Relaxed structures: Fm-3m SrS(100) on P41212 SiO2(001)

5 cells of SrS(100) on 4 of SiO2(001), with [031] along [100]; the film is strained by +4.0% and +4.0% in the plane and −1.3% along its normal. The learned potential PET-MAD placed the film on the substrate, for up to three pairs of terminations. DFT then relaxed up to 6 Å on each side of the interface, with the rest of the substrate held and the rest of the film rigid, and the same atoms of each slab alone.

The interface (88 O, 30 S, 44 Si and 30 Sr atoms), relaxed in r2SCAN+rVV10:
192
Lattice="9.9073 0 0 0 9.9073 0 0 0 50.4" pbc="T T F"
O 3.043 1.301 7.474
O 7.996 1.301 7.474
O 3.043 6.255 7.474
O 7.996 6.255 7.474
Si 1.907 0.943 8.4
Si 6.86 0.943 8.4
Si 1.907 5.896 8.4
Si 6.86 5.896 8.4
O 1.261 4.457 8.7
O 6.215 4.457 8.7
O 1.261 9.41 8.7
O 6.215 9.41 8.7
O 1.221 1.936 9.472
O 6.175 1.936 9.472
O 1.221 6.889 9.472
O 6.175 6.889 9.472
Si 1.504 3.454 9.947
Si 6.458 3.454 9.947
Si 1.504 8.407 9.947
Si 6.458 8.407 9.947
O 3.039 3.633 10.419
O 7.993 3.633 10.419
O 3.039 8.587 10.419
O 7.993 8.587 10.419
O 0.56 3.786 11.207
O 5.514 3.786 11.207
O 0.56 8.74 11.207
O 5.514 8.74 11.207
Si 3.986 3.989 11.675
Si 8.94 3.989 11.675
Si 3.986 8.943 11.675
Si 8.94 8.943 11.675
O 3.769 0.571 12.118
O 8.722 0.571 12.118
O 3.769 5.525 12.118
O 8.722 5.525 12.118
O 3.651 3.046 12.939
O 8.605 3.046 12.939
O 3.651 7.999 12.939
O 8.605 7.999 12.939
Si 3.441 1.513 13.389
Si 8.395 1.513 13.389
Si 3.441 6.466 13.389
Si 8.395 6.466 13.389
O 1.908 1.303 13.839
O 6.862 1.303 13.839
O 1.908 6.256 13.839
O 6.862 6.256 13.839
O 4.385 1.174 14.653
O 9.338 1.174 14.653
O 4.385 6.128 14.653
O 9.338 6.128 14.653
Si 0.964 0.964 15.103
Si 5.918 0.964 15.103
Si 0.964 5.918 15.103
Si 5.918 5.918 15.103
O 1.174 4.385 15.553
O 6.128 4.385 15.553
O 1.174 9.338 15.553
O 6.128 9.338 15.553
O 1.303 1.908 16.367
O 6.256 1.908 16.367
O 1.303 6.862 16.367
O 6.256 6.862 16.367
Si 1.513 3.441 16.817
Si 6.466 3.441 16.817
Si 1.513 8.395 16.817
Si 6.466 8.395 16.817
O 3.046 3.651 17.266
O 7.999 3.651 17.266
O 3.046 8.605 17.266
O 7.999 8.605 17.266
O 0.569 3.779 18.08
O 5.523 3.779 18.08
O 0.569 8.733 18.08
O 5.523 8.733 18.08
Si 3.989 3.989 18.53
Si 8.943 3.989 18.53
Si 3.989 8.943 18.53
Si 8.943 8.943 18.53
O 3.779 0.569 18.98
O 8.733 0.569 18.98
O 3.779 5.523 18.98
O 8.733 5.523 18.98
O 3.651 3.046 19.794
O 8.605 3.046 19.794
O 3.651 7.999 19.794
O 8.605 7.999 19.794
Si 3.441 1.513 20.244
Si 8.395 1.513 20.244
Si 3.441 6.466 20.244
Si 8.395 6.466 20.244
O 6.811 6.29 20.517
O 1.869 6.338 20.605
O 6.891 1.201 20.725
O 1.96 1.211 20.827
O 9.377 1.121 21.495
O 4.432 1.209 21.5
O 4.35 6.112 21.513
O 9.28 6.212 21.548
Si 5.919 5.836 21.771
Si 0.935 5.947 21.854
Si 5.938 0.945 22.005
O 6.147 4.261 22.018
Si 0.969 0.971 22.097
O 1.068 4.37 22.116
O 6.01 9.333 22.575
O 1.225 9.429 22.816
O 6.35 6.712 23.048
O 1.346 6.82 23.147
O 6.387 1.941 23.209
O 1.217 2.049 23.279
Si 6.582 3.545 23.41
Si 1.478 3.63 23.495
O 3.055 3.927 23.677
O 8.096 3.994 23.729
Si 6.394 8.201 23.66
Si 1.46 8.243 23.898
O 7.892 8.486 24.183
O 5.591 4.045 24.568
O 0.583 4.237 24.706
O 2.888 8.304 24.662
Si 4.023 4.248 24.945
O 5.389 8.172 24.935
Si 8.914 4.541 25.047
O 0.396 8.277 25.137
O 3.893 5.869 25.219
O 8.646 6.178 25.236
Si 8.755 7.803 25.381
Si 4.024 7.454 25.496
O 3.628 3.282 26.13
O 8.355 3.845 26.34
Sr 4.463 1.106 26.962
S 8.131 8.54 27.241
S 4.021 7.759 27.567
Sr 7.379 5.629 27.81
Sr 9.044 2.404 28.05
Sr 1.106 8.223 28.067
S 1.843 1.232 28.156
Sr 2.976 4.142 28.226
S 5.988 3.094 28.319
S 0.371 5.35 28.304
S 7.042 6.199 30.956
S 1.098 8.187 31.044
S 5.074 0.148 31.114
Sr 2.125 1.187 31.073
S 9.01 2.15 31.06
Sr 6.034 3.113 31.122
S 3.111 4.244 31.142
Sr 0.12 5.207 31.127
Sr 4.132 7.21 31.11
Sr 7.962 9.13 31.123
Sr 5.066 0.22 34.059
S 2.094 1.21 34.059
Sr 9.029 2.201 34.059
S 6.057 3.192 34.059
Sr 3.085 4.183 34.059
S 0.112 5.173 34.059
Sr 7.048 6.164 34.059
S 4.075 7.155 34.059
Sr 1.103 8.146 34.059
S 8.038 9.136 34.059
S 5.066 0.22 37.033
Sr 2.094 1.21 37.033
S 9.029 2.201 37.033
Sr 6.057 3.192 37.033
S 3.085 4.183 37.033
Sr 0.112 5.173 37.033
S 7.048 6.164 37.033
Sr 4.075 7.155 37.033
S 1.103 8.146 37.033
Sr 8.038 9.136 37.033
Sr 5.071 0.22 40.022
S 2.094 1.21 40.006
Sr 9.034 2.202 40.022
S 6.057 3.191 40.006
Sr 3.09 4.183 40.022
S 0.113 5.172 40.006
Sr 7.053 6.165 40.022
S 4.075 7.154 40.006
Sr 1.108 8.146 40.022
S 8.038 9.135 40.006
Sr 2.097 1.207 42.918
Sr 6.06 3.188 42.918
Sr 0.116 5.17 42.918
Sr 4.079 7.151 42.918
Sr 8.041 9.133 42.918
S 5.07 0.217 42.975
S 9.033 2.199 42.975
S 3.088 4.18 42.975
S 7.051 6.162 42.975
S 1.107 8.143 42.975

The strained slab of Fm-3m SrS(100) alone (30 S and 30 Sr atoms), relaxed in r2SCAN+rVV10:
60
Lattice="9.9073 0 0 0 9.9073 0 0 0 28" pbc="T T F"
Sr 5.07 0.193 6.627
S 2.097 1.184 6.572
Sr 9.034 2.177 6.628
S 6.063 3.17 6.572
Sr 3.089 4.161 6.629
S 0.12 5.151 6.571
Sr 7.055 6.143 6.626
S 4.082 7.133 6.571
Sr 1.108 8.124 6.628
S 8.044 9.114 6.572
S 5.069 0.197 9.538
Sr 2.099 1.187 9.525
S 9.033 2.18 9.539
Sr 6.063 3.172 9.524
S 3.089 4.162 9.539
Sr 0.118 5.152 9.524
S 7.051 6.144 9.538
Sr 4.081 7.134 9.524
S 1.106 8.125 9.539
Sr 8.041 9.114 9.525
Sr 5.069 0.2 12.513
S 2.097 1.19 12.513
Sr 9.032 2.181 12.513
S 6.06 3.172 12.513
Sr 3.088 4.162 12.513
S 0.115 5.153 12.513
Sr 7.051 6.144 12.513
S 4.078 7.135 12.513
Sr 1.106 8.125 12.513
S 8.041 9.116 12.513
S 5.069 0.2 15.487
Sr 2.097 1.19 15.487
S 9.032 2.181 15.487
Sr 6.06 3.172 15.487
S 3.088 4.162 15.487
Sr 0.115 5.153 15.487
S 7.051 6.144 15.487
Sr 4.078 7.135 15.487
S 1.106 8.125 15.487
Sr 8.041 9.116 15.487
Sr 5.074 0.2 18.477
S 2.097 1.189 18.46
Sr 9.037 2.182 18.477
S 6.06 3.171 18.46
Sr 3.093 4.163 18.477
S 0.116 5.152 18.46
Sr 7.056 6.145 18.477
S 4.079 7.134 18.46
Sr 1.111 8.126 18.477
S 8.041 9.115 18.46
S 5.073 0.197 21.429
Sr 2.1 1.187 21.373
S 9.036 2.179 21.429
Sr 6.063 3.168 21.373
S 3.091 4.16 21.429
Sr 0.119 5.15 21.373
S 7.054 6.142 21.429
Sr 4.082 7.131 21.373
S 1.11 8.123 21.429
Sr 8.044 9.113 21.373

The interface (88 O, 30 S, 44 Si and 30 Sr atoms), relaxed in r2SCAN+rVV10:
192
Lattice="9.9073 0 0 0 9.9073 0 0 0 48" pbc="T T F"
O 4.165 1.311 6.789
O 9.119 1.311 6.789
O 4.165 6.264 6.789
O 9.119 6.264 6.789
Si 0.475 0.944 7.534
Si 5.429 0.944 7.534
Si 0.475 5.897 7.534
Si 5.429 5.897 7.534
O 1.103 4.433 7.701
O 6.056 4.433 7.701
O 1.103 9.386 7.701
O 6.056 9.386 7.701
O 1.343 1.916 8.47
O 6.297 1.916 8.47
O 1.343 6.87 8.47
O 6.297 6.87 8.47
Si 1.529 3.457 8.92
Si 6.483 3.457 8.92
Si 1.529 8.41 8.92
Si 6.483 8.41 8.92
O 3.064 3.669 9.357
O 8.017 3.669 9.357
O 3.064 8.622 9.357
O 8.017 8.622 9.357
O 0.587 3.775 10.199
O 5.54 3.775 10.199
O 0.587 8.728 10.199
O 5.54 8.728 10.199
Si 4 3.99 10.632
Si 8.954 3.99 10.632
Si 4 8.944 10.632
Si 8.954 8.944 10.632
O 3.791 0.576 11.07
O 8.744 0.576 11.07
O 3.791 5.53 11.07
O 8.744 5.53 11.07
O 3.651 3.046 11.89
O 8.605 3.046 11.89
O 3.651 7.999 11.89
O 8.605 7.999 11.89
Si 3.441 1.513 12.34
Si 8.395 1.513 12.34
Si 3.441 6.466 12.34
Si 8.395 6.466 12.34
O 1.908 1.303 12.79
O 6.862 1.303 12.79
O 1.908 6.256 12.79
O 6.862 6.256 12.79
O 4.385 1.174 13.604
O 9.338 1.174 13.604
O 4.385 6.128 13.604
O 9.338 6.128 13.604
Si 0.964 0.964 14.053
Si 5.918 0.964 14.053
Si 0.964 5.918 14.053
Si 5.918 5.918 14.053
O 1.174 4.385 14.503
O 6.128 4.385 14.503
O 1.174 9.338 14.503
O 6.128 9.338 14.503
O 1.303 1.908 15.317
O 6.256 1.908 15.317
O 1.303 6.862 15.317
O 6.256 6.862 15.317
Si 1.513 3.441 15.767
Si 6.466 3.441 15.767
Si 1.513 8.395 15.767
Si 6.466 8.395 15.767
O 3.046 3.651 16.217
O 7.999 3.651 16.217
O 3.046 8.605 16.217
O 7.999 8.605 16.217
O 0.569 3.779 17.031
O 5.523 3.779 17.031
O 0.569 8.733 17.031
O 5.523 8.733 17.031
Si 3.989 3.989 17.481
Si 8.943 3.989 17.481
Si 3.989 8.943 17.481
Si 8.943 8.943 17.481
O 3.779 0.569 17.931
O 8.733 0.569 17.931
O 3.779 5.523 17.931
O 8.733 5.523 17.931
O 3.651 3.046 18.745
O 8.605 3.046 18.745
O 3.651 7.999 18.745
O 8.605 7.999 18.745
Si 3.441 1.513 19.195
Si 8.395 1.513 19.195
Si 3.441 6.466 19.195
Si 8.395 6.466 19.195
O 6.888 1.107 19.574
O 6.848 6.358 19.637
O 1.93 1.162 19.669
O 1.92 6.407 19.756
O 4.386 1.161 20.442
O 4.391 5.871 20.376
O 9.389 1.398 20.475
O 9.352 6.145 20.467
Si 5.928 1.343 20.846
Si 5.854 6.302 20.916
Si 1.023 1.518 20.961
Si 0.928 6.45 21.033
O 6.191 2.857 21.295
O 1.67 2.915 21.495
O 5.515 7.753 21.544
O 0.941 7.869 21.828
O 6.234 0.286 21.994
O 6.567 5.294 21.953
O 1.392 5.387 22.137
O 1.088 0.506 22.215
Si 6.76 3.78 22.473
Si 1.835 3.965 22.714
Si 5.872 8.796 22.7
O 8.231 3.236 22.893
Si 0.952 9.005 22.953
O 7.18 8.187 23.425
O 3.209 4.157 23.565
O 5.798 3.613 23.78
O 4.74 9.139 23.844
O 0.785 3.476 23.864
O 9.616 8.919 24.022
O 2.188 8.962 24.033
O 3.286 1.612 24.099
O 4.815 6.209 24.111
Si 9.105 3.788 24.164
Si 4.626 4.666 24.242
O 7.581 0.756 24.335
Si 3.441 0.087 24.36
O 8.714 5.289 24.359
Si 8.023 9.174 24.384
Sr 6.21 1.665 25.913
Sr 2.18 3.124 25.938
S 9.044 2.771 26.146
Sr 4.386 7.207 26.165
S 4.811 4.256 26.404
S 7.633 8.505 26.419
Sr 0.743 8.977 26.369
S 3.532 0.088 26.539
Sr 8.521 5.703 26.547
S 1.517 6.253 26.503
S 6.356 1.439 29.263
Sr 9.295 2.42 29.284
S 2.342 3.268 29.294
Sr 5.313 4.342 29.348
S 4.473 7.314 29.323
S 0.449 9.35 29.309
Sr 3.423 0.403 29.409
S 8.286 5.369 29.416
Sr 1.513 6.26 29.352
Sr 7.357 8.421 29.377
S 3.393 0.401 32.306
Sr 6.365 1.391 32.306
S 9.337 2.382 32.306
Sr 2.402 3.373 32.306
S 5.374 4.364 32.306
Sr 8.346 5.354 32.306
S 1.411 6.345 32.306
Sr 4.384 7.336 32.306
S 7.356 8.326 32.306
Sr 0.421 9.317 32.306
Sr 3.393 0.401 35.28
S 6.365 1.391 35.28
Sr 9.337 2.382 35.28
S 2.402 3.373 35.28
Sr 5.374 4.364 35.28
S 8.346 5.354 35.28
Sr 1.411 6.345 35.28
S 4.384 7.336 35.28
Sr 7.356 8.326 35.28
S 0.421 9.317 35.28
S 3.393 0.402 38.253
Sr 6.37 1.391 38.269
S 9.337 2.383 38.253
Sr 2.407 3.372 38.269
S 5.374 4.364 38.253
Sr 8.352 5.354 38.269
S 1.412 6.346 38.253
Sr 4.389 7.335 38.269
S 7.356 8.328 38.253
Sr 0.426 9.317 38.269
Sr 3.396 0.404 41.166
S 6.369 1.394 41.222
Sr 9.34 2.386 41.166
S 2.406 3.375 41.222
Sr 5.377 4.367 41.166
S 8.35 5.357 41.222
Sr 1.415 6.348 41.166
S 4.387 7.338 41.222
Sr 7.359 8.33 41.166
S 0.424 9.32 41.222
